Relaxed structures from a DFT study of interstitial H in amorphous InGaZnO4 (cooled at 270 K/ps)

They can include metastable forms and reference structures, such as a clean host or a free molecule. Learned potentials proposed many of the starting structures, and made any amorphous part.

A periodic cell (Ga24HIn24O96Zn24, charge +1), relaxed in r2SCAN:
169
Lattice="13.0094 0 0 0 13.0094 0 0 0 13.0094" pbc="T T T"
O 7.349 2.571 0.13
O 6.803 10.272 0.089
In 0.769 11.944 0.098
O 8.855 7.959 0.229
Ga 8.227 11.457 0.356
O 3.267 2.636 0.473
O 11.909 3.564 0.62
O 3.272 6.052 0.574
Zn 3.761 8.159 0.596
O 12.719 9.978 0.717
In 5.332 5.646 0.843
O 7.407 5.428 1.138
O 11.855 12.528 1.058
O 8.611 0.074 1.18
Zn 10.596 7.367 1.182
O 4.387 0.182 1.533
O 5.515 7.642 1.458
In 7.314 8.82 1.507
In 10.891 10.677 1.727
O 0.836 6.879 1.94
Ga 10.909 4.18 1.955
Zn 0.235 8.704 2.032
O 8.721 10.434 2.031
O 1.518 11.864 2.049
In 7.365 3.482 2.145
O 10.084 5.797 2.138
O 3.588 9.354 2.139
In 3.541 11.392 2.144
O 5.069 4.085 2.27
In 3.122 2.907 2.474
O 9.513 3.018 2.466
Zn 2.587 6.06 2.455
O 11.193 8.652 2.52
O 1.202 1.842 2.599
In 12.866 0.175 2.813
Zn 7.968 0.312 2.935
H 1.244 10.629 2.96
Zn 8.596 6.121 3.235
O 6.835 1.883 3.272
Ga 4.797 8.391 3.304
O 2.008 4.407 3.435
O 6.563 12.097 3.449
In 5.241 0.627 3.496
O 12.125 4.381 3.452
O 6.542 8.953 3.458
O 0.979 9.819 3.515
Zn 0.16 6.146 3.622
O 4.096 6.654 3.641
O 11.412 11.574 3.619
Ga 0.393 3.068 3.708
Zn 7.551 10.546 3.797
O 7.374 4.856 3.947
Zn 5.426 5.125 3.933
O 11.867 1.704 4.018
Ga 10.07 2.139 3.996
O 3.816 12.067 4.105
O 3.67 1.861 4.25
O 8.97 7.756 4.286
Ga 10.779 8.237 4.289
O 9.25 0.557 4.357
Zn 2.432 0.346 4.799
O 11.72 6.696 4.763
Ga 2.099 8.975 4.782
O 0.635 12.771 4.809
O 1.463 7.267 4.889
O 3.948 9.141 4.911
Ga 10.12 12.062 4.862
Zn 10.855 5.033 5.169
O 8.85 10.789 5.209
O 1.035 2.613 5.43
O 9.794 3.312 5.381
Zn 3.142 6.267 5.438
In 12.781 10.943 5.362
O 11.734 9.234 5.463
O 4.599 4.591 5.573
In 3.058 3.263 5.744
Zn 8.046 4.177 5.705
Zn 12.527 1.015 5.878
In 4.178 11.091 5.941
Ga 8.234 7.33 5.952
O 1.551 10.116 6.148
O 9.175 5.793 6.307
O 6.462 6.958 6.276
Zn 12.781 7.661 6.317
O 11.28 12.363 6.298
O 6.134 10.358 6.533
O 2.033 4.971 6.604
O 3.111 12.806 6.56
Ga 7.97 10.439 6.778
O 11.689 4.59 6.914
O 6.907 3.485 7.079
Zn 10.461 2.957 7.23
In 0.476 3.679 7.224
O 4.011 6.832 7.164
In 5.204 8.516 7.178
O 8.354 8.68 7.244
In 5.676 5.202 7.32
O 12.285 1.976 7.546
O 11.333 7.654 7.603
O 2.723 2.335 7.735
O 3.687 9.991 7.685
O 1.138 7.841 7.874
Zn 10.229 12.614 7.92
Ga 1.737 9.589 7.99
Ga 2.606 0.494 8.134
In 10.53 5.871 8.1
O 8.688 11.465 8.108
O 9.66 1.455 8.236
In 2.382 6.264 8.346
O 12.974 10.38 8.409
In 7.817 2.378 8.6
O 9.397 4.107 8.729
O 4.276 4.668 8.941
Zn 11.832 8.858 8.896
O 1.298 4.461 9.092
O 6.899 5.871 9.117
In 7.764 7.961 9.117
O 1.113 0.189 9.21
Ga 2.953 3.438 9.19
O 6.823 0.632 9.258
Zn 11.487 1.629 9.337
O 5.702 8.347 9.34
Zn 3.931 10.89 9.445
O 3.795 12.89 9.366
Ga 12.982 11.785 9.57
O 9.357 6.805 9.661
O 11.292 12.669 9.669
O 2.3 9.869 9.814
O 11.851 5.798 9.923
In 7.74 11.76 9.893
Ga 8.379 4.968 10.01
Ga 5.331 0.237 10.232
In 5.19 6.225 10.334
O 3.165 6.798 10.262
O 7.296 3.401 10.389
O 5.652 11.335 10.377
Ga 0.027 4.553 10.487
O 8.02 9.629 10.471
O 12.14 2.954 10.578
O 11.128 8.655 10.731
O 2.667 2.673 10.791
Ga 2.606 8.447 10.939
Zn 1.546 1.062 10.983
Ga 10.741 6.688 11.08
O 12.839 11.192 11.334
In 6.02 9.368 11.355
O 5.172 1.365 11.694
O 9.217 5.399 11.679
Zn 9.516 9.279 11.669
O 8.075 12.626 11.744
Ga 6.168 2.987 11.765
O 6.519 7.076 11.805
O 5.064 4.52 11.942
O 4.069 8.996 11.94
Zn 12.619 9.198 11.931
In 11.108 12.514 11.896
O 0.999 4.948 11.98
O 12.931 0.865 12.075
O 10.207 1.423 12.056
O 1.245 8.167 12.098
In 2.898 4.265 12.246
Ga 11.823 2.362 12.332
O 2.533 12.853 12.251
Ga 8.511 1.192 12.732
Ga 8.038 6.361 12.675
O 11.639 6.914 12.686
O 9.968 10.881 12.678
Ga 3.8 0.945 12.962
Zn 0.55 6.539 12.973

A periodic cell (Ga24HIn24O96Zn24, charge +1), relaxed in HSE06:
169
Lattice="13.0094 0 0 0 13.0094 0 0 0 13.0094" pbc="T T T"
O 7.355 2.565 0.113
O 6.811 10.269 0.067
In 0.759 11.959 0.107
O 8.83 7.949 0.239
Ga 8.227 11.457 0.347
O 3.264 2.623 0.495
O 11.884 3.561 0.618
O 3.278 6.04 0.562
Zn 3.814 8.169 0.577
O 12.706 9.985 0.719
In 5.315 5.622 0.853
O 7.375 5.381 1.084
O 11.861 12.532 1.075
O 8.563 0.072 1.178
Zn 10.575 7.354 1.182
O 5.535 7.617 1.443
O 4.401 0.144 1.53
In 7.301 8.831 1.487
In 10.89 10.683 1.728
O 0.833 6.885 1.932
Ga 10.904 4.179 1.961
Zn 0.217 8.705 2.033
O 8.715 10.439 2.018
O 1.508 11.863 2.046
In 7.38 3.485 2.128
O 10.062 5.786 2.144
O 3.627 9.37 2.111
In 3.513 11.393 2.157
O 5.039 4.087 2.278
Zn 2.591 6.074 2.439
In 3.107 2.92 2.489
O 9.515 3.017 2.478
O 11.173 8.656 2.515
O 1.2 1.84 2.613
In 12.868 0.176 2.824
Zn 7.959 0.332 2.95
H 1.237 10.617 2.968
O 6.804 1.895 3.223
Zn 8.612 6.124 3.285
Ga 4.793 8.399 3.3
O 1.983 4.42 3.408
O 6.533 8.971 3.422
In 5.232 0.63 3.482
O 12.118 4.369 3.456
O 0.984 9.81 3.511
Zn 0.172 6.132 3.616
O 4.104 6.663 3.634
O 11.405 11.573 3.62
O 6.581 12.143 3.58
Ga 0.396 3.068 3.716
Zn 7.55 10.555 3.786
O 7.375 4.847 3.935
Zn 5.42 5.107 3.935
O 11.876 1.702 4.026
Ga 10.084 2.146 4.003
O 3.817 12.068 4.102
O 3.668 1.866 4.249
O 9.269 0.565 4.347
O 8.975 7.757 4.316
Ga 10.782 8.238 4.286
O 11.73 6.703 4.748
Zn 2.437 0.334 4.814
Ga 2.092 8.977 4.794
O 0.632 12.763 4.813
O 1.477 7.266 4.885
O 3.934 9.164 4.886
Ga 10.114 12.064 4.863
Zn 10.872 5.041 5.185
O 8.846 10.796 5.215
O 1.051 2.625 5.435
O 9.802 3.312 5.386
Zn 3.146 6.262 5.433
In 12.768 10.943 5.355
O 11.728 9.239 5.456
O 4.601 4.579 5.583
Zn 8.053 4.176 5.706
In 3.077 3.244 5.771
Zn 12.523 1.011 5.881
In 4.214 11.09 5.926
Ga 8.248 7.334 5.985
O 1.513 10.103 6.152
O 9.186 5.793 6.307
O 6.48 6.959 6.315
Zn 12.78 7.668 6.317
O 11.273 12.36 6.297
O 6.137 10.341 6.536
O 2.052 4.951 6.614
O 3.131 12.788 6.565
Ga 7.971 10.441 6.78
O 11.7 4.603 6.927
O 6.913 3.496 7.091
Zn 10.458 2.971 7.239
In 0.477 3.691 7.213
O 4.021 6.832 7.154
In 5.208 8.513 7.198
In 5.675 5.204 7.326
O 8.36 8.689 7.263
O 12.286 1.994 7.542
O 11.344 7.645 7.614
O 2.756 2.322 7.743
O 3.687 9.989 7.653
O 1.162 7.829 7.859
Zn 10.219 12.623 7.926
Ga 1.732 9.58 7.986
Ga 2.626 0.484 8.136
In 10.537 5.872 8.111
O 8.672 11.477 8.111
O 9.653 1.467 8.245
In 2.399 6.261 8.334
O 12.977 10.367 8.442
In 7.811 2.378 8.602
O 9.394 4.119 8.725
O 4.273 4.671 8.936
Zn 11.809 8.86 8.907
O 1.295 4.457 9.081
O 6.887 5.874 9.126
In 7.766 7.96 9.125
O 1.13 0.179 9.209
Ga 2.949 3.443 9.188
O 6.821 0.638 9.267
Zn 11.496 1.631 9.335
O 5.718 8.36 9.327
Zn 3.943 10.887 9.416
O 3.808 12.885 9.367
O 9.355 6.808 9.649
Ga 12.989 11.787 9.576
O 11.303 12.672 9.672
O 2.321 9.86 9.792
O 11.841 5.783 9.936
In 7.732 11.762 9.891
Ga 8.371 4.972 9.999
Ga 5.334 0.235 10.239
O 3.184 6.812 10.232
In 5.188 6.22 10.336
O 7.292 3.402 10.38
O 5.661 11.335 10.368
Ga 0.032 4.549 10.485
O 8.019 9.633 10.465
O 12.141 2.955 10.586
O 11.115 8.649 10.745
O 2.663 2.684 10.789
Ga 2.61 8.445 10.924
Zn 1.55 1.058 10.99
Ga 10.733 6.68 11.085
In 6.024 9.37 11.337
O 12.844 11.208 11.344
O 5.167 1.363 11.699
O 9.197 5.421 11.663
Zn 9.508 9.29 11.674
O 8.08 12.62 11.733
Ga 6.171 2.988 11.761
O 6.518 7.09 11.771
O 5.055 4.511 11.94
O 4.079 8.992 11.914
Zn 12.62 9.208 11.931
In 11.118 12.516 11.898
O 1.016 4.946 11.968
O 12.922 0.866 12.079
O 10.207 1.404 12.073
O 1.236 8.162 12.059
Ga 11.813 2.36 12.333
In 2.896 4.24 12.262
O 2.521 12.864 12.276
Ga 8.505 1.18 12.729
Ga 8.01 6.363 12.665
O 11.626 6.905 12.69
O 9.974 10.896 12.68
Ga 3.806 0.938 12.978
Zn 0.547 6.542 12.957

A periodic cell (Ga24HIn24O96Zn24, net moment 1 μB), relaxed in r2SCAN:
169
Lattice="13.0094 0 0 0 13.0094 0 0 0 13.0094" pbc="T T T"
Ga 3.777 0.77 0.045
Zn 0.574 6.573 0.006
In 0.674 12.016 0.001
O 7.326 2.586 0.105
O 6.831 10.24 0.057
O 8.863 7.942 0.23
Ga 8.225 11.434 0.351
O 3.3 2.523 0.494
O 11.87 3.603 0.595
O 3.281 6.031 0.584
Zn 3.818 8.148 0.596
O 12.774 10.034 0.737
In 5.351 5.641 0.817
O 11.711 12.591 0.988
O 8.419 0.062 1.192
O 7.422 5.404 1.153
Zn 10.637 7.402 1.203
O 5.559 7.617 1.472
In 7.324 8.814 1.511
O 4.262 12.847 1.537
In 10.905 10.7 1.708
O 1.405 12.296 1.866
Ga 10.886 4.2 1.953
O 0.863 6.977 1.963
O 8.706 10.444 2.048
In 7.332 3.453 2.143
O 10.074 5.825 2.122
Zn 0.382 8.875 2.14
O 3.599 9.244 2.156
O 5.045 4.102 2.252
In 2.959 11.161 2.416
O 1.107 2.017 2.511
In 3.087 2.934 2.474
O 9.5 3.024 2.476
Zn 2.602 6.111 2.465
O 11.241 8.694 2.524
In 12.787 0.315 2.718
Zn 7.916 0.301 3.022
O 6.688 1.814 3.126
Zn 8.576 6.104 3.218
In 5.144 0.461 3.338
Ga 4.822 8.385 3.339
O 12.108 4.446 3.441
O 2.031 4.468 3.467
O 6.56 8.968 3.463
O 1.269 9.947 3.518
Zn 0.153 6.223 3.615
O 11.427 11.624 3.572
Ga 0.379 3.154 3.726
O 4.119 6.654 3.661
Zn 7.569 10.56 3.811
O 7.368 4.832 3.947
Zn 5.42 5.112 3.918
O 6.604 12.161 3.885
Ga 10.073 2.17 4.026
O 11.873 1.754 4.067
O 3.75 11.989 4.14
O 3.652 1.829 4.203
O 9.296 0.559 4.318
O 8.979 7.749 4.27
Ga 10.782 8.263 4.282
O 0.672 12.828 4.681
Zn 2.466 0.346 4.843
O 11.713 6.723 4.776
Ga 2.151 8.977 4.834
O 1.471 7.276 4.932
Ga 10.164 12.073 4.879
O 4.017 9.122 4.981
In 12.911 10.927 5.092
Zn 10.845 5.062 5.181
O 8.921 10.762 5.211
O 1.037 2.661 5.423
O 9.797 3.36 5.381
Zn 3.141 6.245 5.425
O 11.785 9.277 5.406
O 4.593 4.585 5.561
In 3.073 3.24 5.727
Zn 8.053 4.188 5.725
Zn 12.602 0.974 5.89
Ga 8.242 7.347 5.943
In 4.293 11.123 5.963
O 1.548 10.133 6.18
O 9.165 5.811 6.325
O 6.471 6.981 6.275
Zn 12.784 7.714 6.316
O 11.331 12.386 6.279
O 2.065 4.971 6.617
O 6.188 10.361 6.609
O 3.236 12.862 6.577
Ga 8.034 10.45 6.785
O 11.668 4.599 6.931
H 0.852 0.219 6.975
O 6.861 3.522 7.059
In 0.474 3.742 7.196
O 4.019 6.83 7.159
In 5.195 8.525 7.164
O 8.392 8.68 7.243
Zn 10.439 2.947 7.303
In 5.661 5.23 7.308
O 12.276 2.026 7.529
O 11.325 7.663 7.593
O 2.684 2.352 7.742
O 3.697 10.013 7.684
O 9.41 1.433 7.871
O 1.133 7.853 7.886
Zn 10.22 12.718 7.875
Ga 1.719 9.606 7.995
Ga 2.525 0.508 8.11
In 10.516 5.88 8.117
O 8.739 11.459 8.133
In 2.386 6.288 8.339
O 12.959 10.351 8.457
In 7.729 2.354 8.551
O 9.389 4.103 8.738
O 4.285 4.674 8.938
Zn 11.81 8.836 8.919
O 1.293 4.493 9.091
O 6.899 5.865 9.124
In 7.759 7.948 9.096
Ga 2.943 3.473 9.179
O 0.999 0.266 9.271
O 6.729 0.621 9.269
O 5.696 8.327 9.34
Zn 12.143 1.504 9.375
Zn 3.909 10.891 9.439
O 3.683 12.893 9.38
Ga 12.916 11.753 9.583
O 11.278 12.743 9.63
O 9.352 6.809 9.679
O 2.289 9.876 9.818
O 11.861 5.823 9.94
In 7.698 11.775 9.859
Ga 8.359 4.931 10.016
Ga 5.235 0.225 10.241
O 3.163 6.808 10.248
In 5.183 6.21 10.338
O 7.243 3.369 10.364
O 7.994 9.627 10.446
O 5.616 11.337 10.38
Ga 0.061 4.608 10.517
O 12.2 2.995 10.582
O 2.678 2.71 10.783
O 11.107 8.649 10.752
Ga 2.593 8.445 10.936
Zn 1.609 1.11 11.038
Ga 10.733 6.685 11.099
In 6.01 9.358 11.334
O 12.703 11.187 11.326
O 5.146 1.291 11.748
O 9.214 5.373 11.677
Zn 9.473 9.259 11.659
O 8.226 12.607 11.695
Ga 6.12 2.936 11.751
O 6.505 7.025 11.833
O 5.043 4.485 11.94
O 4.074 8.957 11.928
In 10.962 12.541 11.854
O 12.893 0.891 12.005
O 1.032 4.973 12.017
Zn 12.585 9.191 11.977
O 10.166 1.477 12.106
O 1.22 8.176 12.074
O 2.512 12.815 12.158
Ga 11.789 2.391 12.315
In 2.903 4.204 12.311
Ga 8.051 6.337 12.691
O 11.651 6.919 12.697
O 9.955 10.832 12.694
Ga 8.472 1.194 12.752

A periodic cell (Ga24HIn24O96Zn24, net moment 1 μB), relaxed in HSE06:
169
Lattice="13.0094 0 0 0 13.0094 0 0 0 13.0094" pbc="T T T"
O 6.826 10.245 0.041
In 0.666 12.037 0.027
Ga 3.768 0.797 0.055
O 7.314 2.581 0.096
O 8.835 7.943 0.236
Ga 8.211 11.45 0.343
O 3.284 2.546 0.509
O 11.829 3.611 0.595
O 3.285 6.03 0.575
Zn 3.854 8.16 0.577
O 12.751 10.044 0.734
In 5.328 5.622 0.838
O 11.719 12.59 1.017
O 7.385 5.37 1.1
O 8.396 0.067 1.193
Zn 10.609 7.399 1.204
O 5.573 7.604 1.45
In 7.312 8.835 1.489
O 4.25 12.867 1.543
In 10.893 10.713 1.708
O 1.394 12.264 1.892
Ga 10.871 4.21 1.964
O 0.852 6.989 1.952
O 8.699 10.456 2.032
In 7.332 3.458 2.131
O 10.05 5.828 2.14
Zn 0.361 8.882 2.135
O 3.625 9.267 2.131
O 5.026 4.098 2.262
In 2.972 11.163 2.413
O 1.122 1.994 2.541
In 3.074 2.95 2.486
O 9.483 3.04 2.485
Zn 2.595 6.129 2.451
O 11.215 8.707 2.521
In 12.799 0.301 2.749
Zn 7.9 0.313 3.028
O 6.671 1.825 3.103
In 5.135 0.479 3.329
Zn 8.586 6.113 3.273
Ga 4.822 8.386 3.321
O 12.101 4.44 3.444
O 1.999 4.481 3.428
O 6.554 8.981 3.426
O 1.273 9.937 3.514
Zn 0.162 6.212 3.61
O 4.13 6.657 3.646
O 11.425 11.623 3.582
Ga 0.379 3.152 3.722
Zn 7.558 10.573 3.803
O 7.365 4.827 3.94
Zn 5.414 5.093 3.927
O 6.575 12.174 3.893
O 11.861 1.764 4.027
Ga 10.062 2.176 4.019
O 3.734 12.002 4.134
O 3.651 1.844 4.202
O 9.303 0.559 4.301
O 8.982 7.756 4.307
Ga 10.784 8.267 4.28
Zn 2.447 0.364 4.815
O 11.724 6.734 4.769
Ga 2.153 8.967 4.825
O 0.651 12.838 4.755
O 1.494 7.264 4.911
O 4.013 9.136 4.946
Ga 10.159 12.074 4.884
In 12.918 10.92 5.066
Zn 10.865 5.066 5.202
O 8.902 10.781 5.214
O 1.048 2.667 5.419
O 9.807 3.352 5.386
Zn 3.143 6.231 5.42
O 11.776 9.292 5.399
O 4.581 4.572 5.572
Zn 8.065 4.186 5.729
In 3.08 3.219 5.761
Zn 12.496 0.993 5.863
In 4.352 11.114 5.909
Ga 8.253 7.349 5.979
O 1.516 10.097 6.171
O 9.177 5.811 6.324
O 6.483 6.983 6.311
Zn 12.774 7.73 6.319
O 11.298 12.402 6.294
O 2.075 4.946 6.63
O 6.2 10.338 6.579
O 3.355 12.935 6.55
Ga 8.04 10.447 6.792
O 11.679 4.612 6.947
O 6.86 3.538 7.069
O 4.021 6.832 7.149
H 1.788 12.272 7.084
In 0.469 3.735 7.186
In 5.193 8.524 7.175
Zn 10.437 2.954 7.322
In 5.653 5.234 7.313
O 8.395 8.686 7.268
O 12.292 2.02 7.518
O 11.33 7.665 7.609
O 3.708 10.04 7.623
O 2.681 2.326 7.756
O 9.39 1.453 7.899
O 1.153 7.847 7.863
Zn 10.195 12.734 7.9
Ga 1.711 9.605 7.987
Ga 2.521 0.489 8.148
In 10.525 5.886 8.128
O 8.708 11.472 8.142
In 2.39 6.286 8.325
O 12.968 10.353 8.499
In 7.703 2.355 8.552
O 9.389 4.127 8.735
O 4.274 4.669 8.93
Zn 11.782 8.858 8.928
O 1.281 4.495 9.081
O 6.883 5.872 9.131
In 7.753 7.952 9.111
Ga 2.925 3.477 9.175
O 0.97 0.32 9.302
O 6.709 0.628 9.272
O 5.702 8.349 9.318
Zn 12.152 1.51 9.368
Zn 3.933 10.884 9.393
O 3.685 12.88 9.393
Ga 12.924 11.782 9.59
O 11.275 12.746 9.646
O 9.348 6.822 9.668
O 2.331 9.851 9.778
In 7.682 11.785 9.865
Ga 8.35 4.939 10.005
O 11.846 5.817 9.954
O 3.176 6.811 10.222
Ga 5.229 0.224 10.255
In 5.178 6.207 10.338
O 7.236 3.375 10.355
O 7.985 9.637 10.444
O 5.618 11.337 10.371
Ga 0.057 4.609 10.515
O 12.199 2.997 10.593
O 2.664 2.734 10.787
O 11.092 8.657 10.765
Ga 2.599 8.44 10.919
Zn 1.58 1.138 11.068
Ga 10.718 6.689 11.101
In 6.009 9.364 11.322
O 12.727 11.218 11.337
O 5.126 1.307 11.747
Ga 6.115 2.948 11.747
O 9.185 5.402 11.662
Zn 9.464 9.285 11.661
O 8.158 12.617 11.7
O 6.504 7.059 11.787
O 5.034 4.493 11.94
O 4.078 8.957 11.904
In 10.993 12.556 11.871
O 12.867 0.906 12.043
O 1.037 4.983 12.006
O 1.209 8.179 12.032
Zn 12.589 9.219 11.967
O 10.15 1.459 12.115
O 2.487 12.85 12.193
Ga 11.757 2.402 12.318
In 2.896 4.21 12.313
Ga 8.451 1.186 12.749
Ga 8.015 6.351 12.678
O 11.626 6.918 12.7
O 9.946 10.872 12.684
Zn 0.554 6.588 12.997

A periodic cell (Ga24HIn24O96Zn24, charge -1), relaxed in r2SCAN:
169
Lattice="13.0094 0 0 0 13.0094 0 0 0 13.0094" pbc="T T T"
Ga 3.789 0.77 0.045
In 0.659 12.035 -0.001
O 7.283 2.579 0.112
O 6.815 10.233 0.05
O 8.851 7.945 0.233
Ga 8.197 11.438 0.362
O 3.312 2.527 0.494
O 11.819 3.668 0.573
O 3.291 6.042 0.568
Zn 3.843 8.137 0.591
In 5.354 5.632 0.809
O 12.768 10.03 0.75
O 11.684 12.581 1.013
O 7.419 5.387 1.145
O 8.314 0.056 1.235
Zn 10.629 7.404 1.206
O 5.575 7.606 1.483
In 7.324 8.821 1.514
O 4.299 12.828 1.515
In 10.894 10.702 1.721
O 1.413 12.315 1.849
O 0.852 6.988 1.95
Ga 10.851 4.208 1.959
O 10.049 5.838 2.132
O 3.6 9.224 2.149
O 8.675 10.465 2.074
In 7.297 3.437 2.151
O 5.034 4.101 2.245
Zn 0.375 8.876 2.159
Zn 2.605 6.147 2.444
In 2.942 11.141 2.38
O 1.044 2.063 2.455
In 3.014 2.962 2.462
O 9.466 3.022 2.473
O 11.223 8.699 2.528
In 12.803 0.311 2.729
Zn 7.842 0.266 3.094
O 6.652 1.797 3.148
Zn 8.558 6.103 3.234
Ga 4.828 8.383 3.345
In 5.077 0.475 3.351
O 1.964 4.524 3.426
O 12.065 4.443 3.451
O 6.559 8.996 3.459
O 1.285 9.949 3.519
Zn 0.193 6.193 3.62
O 11.435 11.626 3.584
Ga 0.328 3.138 3.73
O 4.122 6.652 3.658
Zn 7.555 10.587 3.843
Zn 5.398 5.096 3.914
O 11.851 1.748 4.044
Ga 10.055 2.161 4.018
O 7.35 4.828 3.951
O 3.589 1.839 4.148
O 3.708 11.947 4.097
O 6.501 12.157 4.069
O 9.283 0.543 4.306
O 8.982 7.747 4.281
Ga 10.792 8.255 4.29
O 0.698 12.841 4.679
O 11.746 6.726 4.773
Ga 2.204 9.014 4.848
O 1.503 7.307 4.921
Ga 10.184 12.085 4.895
Zn 2.507 0.259 4.965
O 4.073 9.145 4.984
In 12.921 10.94 5.089
Zn 10.864 5.058 5.179
O 8.942 10.77 5.214
O 1.027 2.658 5.408
O 9.794 3.354 5.373
Zn 3.11 6.208 5.412
O 11.777 9.29 5.408
O 4.569 4.567 5.554
Zn 8.063 4.187 5.729
In 3.094 3.166 5.762
Zn 12.627 0.96 5.912
In 4.591 11.265 5.883
Ga 8.257 7.345 5.958
O 1.501 10.104 6.183
O 9.18 5.805 6.317
O 6.486 7.007 6.309
Zn 12.817 7.739 6.308
O 11.343 12.393 6.298
O 3.763 0.095 6.474
O 2.063 4.946 6.615
O 6.3 10.305 6.628
Ga 8.135 10.419 6.82
O 11.674 4.591 6.928
O 6.849 3.545 7.052
O 4.013 6.822 7.146
In 5.141 8.552 7.124
H 1.293 12.86 7.071
In 0.475 3.71 7.199
Zn 10.453 2.924 7.305
In 5.641 5.243 7.297
O 8.494 8.653 7.268
O 12.273 2.006 7.537
O 11.373 7.65 7.604
O 3.73 10.125 7.57
O 2.647 2.328 7.729
O 9.359 1.429 7.803
Ga 2.527 0.411 7.905
O 1.169 7.859 7.879
Zn 10.238 12.75 7.908
Ga 1.723 9.628 7.983
In 10.531 5.876 8.114
O 8.776 11.457 8.171
In 2.382 6.264 8.334
In 7.712 2.362 8.534
O 12.971 10.354 8.515
O 9.385 4.1 8.73
O 4.264 4.655 8.924
Zn 11.811 8.847 8.925
O 1.281 4.477 9.097
O 6.886 5.861 9.124
In 7.735 7.943 9.083
Ga 2.928 3.432 9.167
O 6.703 0.633 9.256
O 5.675 8.333 9.324
Zn 3.936 10.908 9.348
O 3.614 12.894 9.315
O 0.931 0.314 9.411
Zn 12.248 1.487 9.399
Ga 12.912 11.788 9.611
O 9.34 6.804 9.663
O 11.235 12.749 9.668
O 2.363 9.846 9.767
O 11.854 5.821 9.95
In 7.681 11.801 9.864
Ga 8.36 4.934 10.007
Ga 5.168 0.242 10.172
O 3.16 6.786 10.249
In 5.174 6.195 10.335
O 7.244 3.368 10.359
O 7.971 9.631 10.438
O 5.599 11.358 10.354
Ga 0.049 4.596 10.526
O 12.171 2.997 10.604
O 2.683 2.718 10.795
O 11.079 8.653 10.753
Ga 2.596 8.435 10.918
Zn 1.625 1.099 11.053
Ga 10.72 6.694 11.096
In 5.988 9.375 11.311
O 12.675 11.189 11.351
O 5.123 1.288 11.705
Ga 6.105 2.925 11.731
O 9.206 5.384 11.673
Zn 9.451 9.276 11.653
O 8.206 12.615 11.714
O 6.493 7.019 11.832
O 5.04 4.482 11.929
O 4.066 8.949 11.926
In 10.947 12.555 11.872
O 1.027 4.98 12.022
O 1.196 8.178 12.025
Zn 12.565 9.204 11.982
O 12.885 0.915 12.082
O 10.139 1.48 12.175
O 2.524 12.805 12.174
Ga 11.771 2.401 12.342
In 2.899 4.206 12.301
Ga 8.04 6.339 12.692
O 11.638 6.936 12.696
O 9.926 10.836 12.713
Ga 8.438 1.189 12.793
Zn 0.56 6.587 13.004
